Relaxed structures from a DFT study of cyclo[CH2CH2CH2CHCH2CH2CHCH] adsorbed on Ir(111)

They can include metastable forms and reference structures, such as a clean host or a free molecule. Learned potentials proposed many of the starting structures, and made any amorphous part.

A slab (C8H13Ir96), relaxed in rev-vdW-DF2 with the first 64 atoms held:
117
Lattice="10.9144 0 0 -5.4572 9.4522 0 0 0 30" pbc="T T F"
Ir 1.364 0.788 6
Ir 4.093 0.788 6
Ir 6.822 0.788 6
Ir 9.55 0.788 6
Ir 0 3.151 6
Ir 2.729 3.151 6
Ir 5.457 3.151 6
Ir 8.186 3.151 6
Ir -1.364 5.514 6
Ir 1.364 5.514 6
Ir 4.093 5.514 6
Ir 6.822 5.514 6
Ir -2.729 7.877 6
Ir 0 7.877 6
Ir 2.729 7.877 6
Ir 5.457 7.877 6
Ir 0 0 8.228
Ir 2.729 0 8.228
Ir 5.457 0 8.228
Ir 8.186 0 8.228
Ir -1.364 2.363 8.228
Ir 1.364 2.363 8.228
Ir 4.093 2.363 8.228
Ir 6.822 2.363 8.228
Ir -2.729 4.726 8.228
Ir 0 4.726 8.228
Ir 2.729 4.726 8.228
Ir 5.457 4.726 8.228
Ir -4.093 7.089 8.228
Ir -1.364 7.089 8.228
Ir 1.364 7.089 8.228
Ir 4.093 7.089 8.228
Ir 0 1.575 10.456
Ir 2.729 1.575 10.456
Ir 5.457 1.575 10.456
Ir 8.186 1.575 10.456
Ir -1.364 3.938 10.456
Ir 1.364 3.938 10.456
Ir 4.093 3.938 10.456
Ir 6.822 3.938 10.456
Ir -2.729 6.301 10.456
Ir 0 6.301 10.456
Ir 2.729 6.301 10.456
Ir 5.457 6.301 10.456
Ir -4.093 8.665 10.456
Ir -1.364 8.665 10.456
Ir 1.364 8.665 10.456
Ir 4.093 8.665 10.456
Ir 1.364 0.788 12.684
Ir 4.093 0.788 12.684
Ir 6.822 0.788 12.684
Ir 9.55 0.788 12.684
Ir 0 3.151 12.684
Ir 2.729 3.151 12.684
Ir 5.457 3.151 12.684
Ir 8.186 3.151 12.684
Ir -1.364 5.514 12.684
Ir 1.364 5.514 12.684
Ir 4.093 5.514 12.684
Ir 6.822 5.514 12.684
Ir -2.729 7.877 12.684
Ir 0 7.877 12.684
Ir 2.729 7.877 12.684
Ir 5.457 7.877 12.684
Ir -1.354 2.378 14.906
Ir 1.37 2.365 14.906
Ir 4.096 2.353 14.892
Ir 6.826 2.358 14.892
Ir -2.719 4.741 14.911
Ir -0.001 4.743 14.912
Ir 2.725 4.728 14.894
Ir 5.464 4.723 14.887
Ir -4.072 7.083 14.911
Ir -1.369 7.082 14.945
Ir 1.341 7.078 14.909
Ir 4.098 7.086 14.908
Ir -2.714 9.437 14.915
Ir -0.014 9.429 14.907
Ir 2.726 9.449 14.884
Ir -5.439 9.45 14.909
Ir 1.415 8.685 17.043
Ir 0.006 1.58 17.083
Ir 2.747 1.584 17.08
Ir 5.468 1.58 17.075
Ir 8.198 1.573 17.077
Ir -1.354 3.928 17.081
Ir 1.387 3.931 17.08
Ir 4.099 3.929 17.076
Ir 6.818 3.901 17.059
Ir 2.737 6.292 17.078
Ir 5.426 6.295 17.066
Ir -4.097 8.689 17.075
Ir 4.099 8.668 17.077
Ir -2.774 6.291 17.199
Ir 0.007 6.305 17.198
Ir -1.33 8.657 17.199
H -1.345 4.242 19.13
H 6.354 6.169 19.126
H -3.934 8.485 19.142
C -3.454 6.366 19.231
C -0.1 6.903 19.264
C -0.891 8.201 19.268
H 0.96 7.174 19.415
H -0.19 9.024 19.485
C -3.412 7.757 19.842
H 7.335 4.347 19.945
C -1.514 4.788 20.108
C -2.966 5.243 20.154
C -2.068 8.358 20.22
H 0.55 5.191 20.332
C -0.377 5.787 20.278
H -2.224 9.436 20.395
H -4.076 7.771 20.731
H -1.385 3.992 20.862
H 7.709 5.543 21.196
H -1.762 7.937 21.199
H -0.481 6.264 21.275

A slab (C8H13Ir96), relaxed in rev-vdW-DF2 with the first 64 atoms held:
117
Lattice="10.9144 0 0 -5.4572 9.4522 0 0 0 30" pbc="T T F"
Ir 1.364 0.788 6
Ir 4.093 0.788 6
Ir 6.822 0.788 6
Ir 9.55 0.788 6
Ir 0 3.151 6
Ir 2.729 3.151 6
Ir 5.457 3.151 6
Ir 8.186 3.151 6
Ir -1.364 5.514 6
Ir 1.364 5.514 6
Ir 4.093 5.514 6
Ir 6.822 5.514 6
Ir -2.729 7.877 6
Ir 0 7.877 6
Ir 2.729 7.877 6
Ir 5.457 7.877 6
Ir 0 0 8.228
Ir 2.729 0 8.228
Ir 5.457 0 8.228
Ir 8.186 0 8.228
Ir -1.364 2.363 8.228
Ir 1.364 2.363 8.228
Ir 4.093 2.363 8.228
Ir 6.822 2.363 8.228
Ir -2.729 4.726 8.228
Ir 0 4.726 8.228
Ir 2.729 4.726 8.228
Ir 5.457 4.726 8.228
Ir -4.093 7.089 8.228
Ir -1.364 7.089 8.228
Ir 1.364 7.089 8.228
Ir 4.093 7.089 8.228
Ir 0 1.575 10.456
Ir 2.729 1.575 10.456
Ir 5.457 1.575 10.456
Ir 8.186 1.575 10.456
Ir -1.364 3.938 10.456
Ir 1.364 3.938 10.456
Ir 4.093 3.938 10.456
Ir 6.822 3.938 10.456
Ir -2.729 6.301 10.456
Ir 0 6.301 10.456
Ir 2.729 6.301 10.456
Ir 5.457 6.301 10.456
Ir -4.093 8.665 10.456
Ir -1.364 8.665 10.456
Ir 1.364 8.665 10.456
Ir 4.093 8.665 10.456
Ir 1.364 0.788 12.684
Ir 4.093 0.788 12.684
Ir 6.822 0.788 12.684
Ir 9.55 0.788 12.684
Ir 0 3.151 12.684
Ir 2.729 3.151 12.684
Ir 5.457 3.151 12.684
Ir 8.186 3.151 12.684
Ir -1.364 5.514 12.684
Ir 1.364 5.514 12.684
Ir 4.093 5.514 12.684
Ir 6.822 5.514 12.684
Ir -2.729 7.877 12.684
Ir 0 7.877 12.684
Ir 2.729 7.877 12.684
Ir 5.457 7.877 12.684
Ir -0.003 0.006 14.89
Ir 5.47 0.003 14.896
Ir 8.19 0.022 14.927
Ir -1.356 2.384 14.915
Ir 1.366 2.363 14.883
Ir 4.106 2.366 14.894
Ir 6.835 2.38 14.91
Ir -0.016 4.704 14.922
Ir 2.731 4.724 14.9
Ir 5.468 4.72 14.901
Ir 8.193 4.706 14.922
Ir -4.088 7.079 14.895
Ir -1.36 7.075 14.895
Ir 1.35 7.077 14.933
Ir 4.091 7.088 14.893
Ir -2.72 9.448 14.887
Ir 0.068 1.547 17.067
Ir 2.754 1.561 17.077
Ir 5.447 1.562 17.071
Ir 8.22 1.559 17.115
Ir 1.428 3.898 17.07
Ir 4.11 3.929 17.08
Ir -2.762 6.345 17.052
Ir 0.023 6.275 17.103
Ir 2.756 6.296 17.08
Ir 5.461 6.298 17.073
Ir 4.117 8.636 17.074
Ir -4.085 8.672 17.073
Ir -1.347 8.676 17.073
Ir 1.377 8.658 17.082
Ir 6.816 3.963 17.204
Ir -1.32 3.921 17.435
H 8.122 1.629 18.816
H -0.233 6.087 18.919
C 8.626 2.799 18.997
H -2.522 6.547 19.08
C 7.385 3.615 19.243
C -0.882 5.114 19.161
H 6.56 3.002 19.649
H 0.911 3.999 19.631
H -0.634 1.622 19.678
C -2.138 5.74 19.779
C 9.532 2.294 20.138
C 7.596 4.829 20.138
H 6.676 5.438 20.137
C 0.042 4.426 20.168
H -1.847 6.337 20.667
H 8.919 1.66 20.808
H 0.447 5.189 20.861
C -0.663 3.346 20.984
H 7.714 4.463 21.174
H 0.084 2.826 21.607
H -1.366 3.817 21.688

A slab (C8H13Ir96), relaxed in rev-vdW-DF2 with the first 64 atoms held:
117
Lattice="10.9144 0 0 -5.4572 9.4522 0 0 0 30" pbc="T T F"
Ir 1.364 0.788 6
Ir 4.093 0.788 6
Ir 6.822 0.788 6
Ir 9.55 0.788 6
Ir 0 3.151 6
Ir 2.729 3.151 6
Ir 5.457 3.151 6
Ir 8.186 3.151 6
Ir -1.364 5.514 6
Ir 1.364 5.514 6
Ir 4.093 5.514 6
Ir 6.822 5.514 6
Ir -2.729 7.877 6
Ir 0 7.877 6
Ir 2.729 7.877 6
Ir 5.457 7.877 6
Ir 0 0 8.228
Ir 2.729 0 8.228
Ir 5.457 0 8.228
Ir 8.186 0 8.228
Ir -1.364 2.363 8.228
Ir 1.364 2.363 8.228
Ir 4.093 2.363 8.228
Ir 6.822 2.363 8.228
Ir -2.729 4.726 8.228
Ir 0 4.726 8.228
Ir 2.729 4.726 8.228
Ir 5.457 4.726 8.228
Ir -4.093 7.089 8.228
Ir -1.364 7.089 8.228
Ir 1.364 7.089 8.228
Ir 4.093 7.089 8.228
Ir 0 1.575 10.456
Ir 2.729 1.575 10.456
Ir 5.457 1.575 10.456
Ir 8.186 1.575 10.456
Ir -1.364 3.938 10.456
Ir 1.364 3.938 10.456
Ir 4.093 3.938 10.456
Ir 6.822 3.938 10.456
Ir -2.729 6.301 10.456
Ir 0 6.301 10.456
Ir 2.729 6.301 10.456
Ir 5.457 6.301 10.456
Ir -4.093 8.665 10.456
Ir -1.364 8.665 10.456
Ir 1.364 8.665 10.456
Ir 4.093 8.665 10.456
Ir 1.364 0.788 12.684
Ir 4.093 0.788 12.684
Ir 6.822 0.788 12.684
Ir 9.55 0.788 12.684
Ir 0 3.151 12.684
Ir 2.729 3.151 12.684
Ir 5.457 3.151 12.684
Ir 8.186 3.151 12.684
Ir -1.364 5.514 12.684
Ir 1.364 5.514 12.684
Ir 4.093 5.514 12.684
Ir 6.822 5.514 12.684
Ir -2.729 7.877 12.684
Ir 0 7.877 12.684
Ir 2.729 7.877 12.684
Ir 5.457 7.877 12.684
Ir 8.199 0.013 14.899
Ir -1.362 2.375 14.909
Ir 1.362 2.365 14.894
Ir 4.103 2.362 14.885
Ir 6.832 2.379 14.912
Ir -0.018 4.716 14.91
Ir 2.732 4.728 14.898
Ir 5.483 4.719 14.916
Ir 8.19 4.716 14.946
Ir -4.076 7.07 14.916
Ir -1.379 7.068 14.907
Ir 1.363 7.082 14.896
Ir 4.115 7.084 14.91
Ir -2.724 9.442 14.891
Ir 0.009 9.449 14.892
Ir -5.45 9.45 14.902
Ir 0.056 6.338 17.045
Ir 0.022 1.565 17.081
Ir 2.738 1.57 17.074
Ir 5.456 1.551 17.061
Ir 8.201 1.56 17.075
Ir 1.388 3.931 17.074
Ir 4.071 3.926 17.058
Ir 2.754 6.299 17.081
Ir 5.471 6.308 17.091
Ir -4.073 8.67 17.077
Ir -1.355 8.686 17.07
Ir 1.387 8.667 17.076
Ir 4.105 8.666 17.083
Ir -1.348 3.924 17.192
Ir 6.803 3.933 17.207
Ir -2.689 6.289 17.206
H -0.953 6.558 19.123
C -1.876 5.922 19.188
H 5.685 5.903 19.232
H 5.548 3.204 19.312
C 6.455 3.837 19.328
C -1.381 4.495 19.261
H 7.544 2.02 19.528
H -0.297 4.511 19.473
H -3.035 7.556 19.936
C 6.031 5.153 20.002
C 7.496 2.994 20.059
C -1.984 3.51 20.246
H -1.317 2.632 20.273
C -2.699 6.573 20.307
H 5.108 4.948 20.577
C 7.019 5.844 20.932
H 7.09 2.746 21.062
H -1.988 6.797 21.129
H -1.886 3.979 21.243
H 6.459 6.599 21.51
H 7.365 5.109 21.676
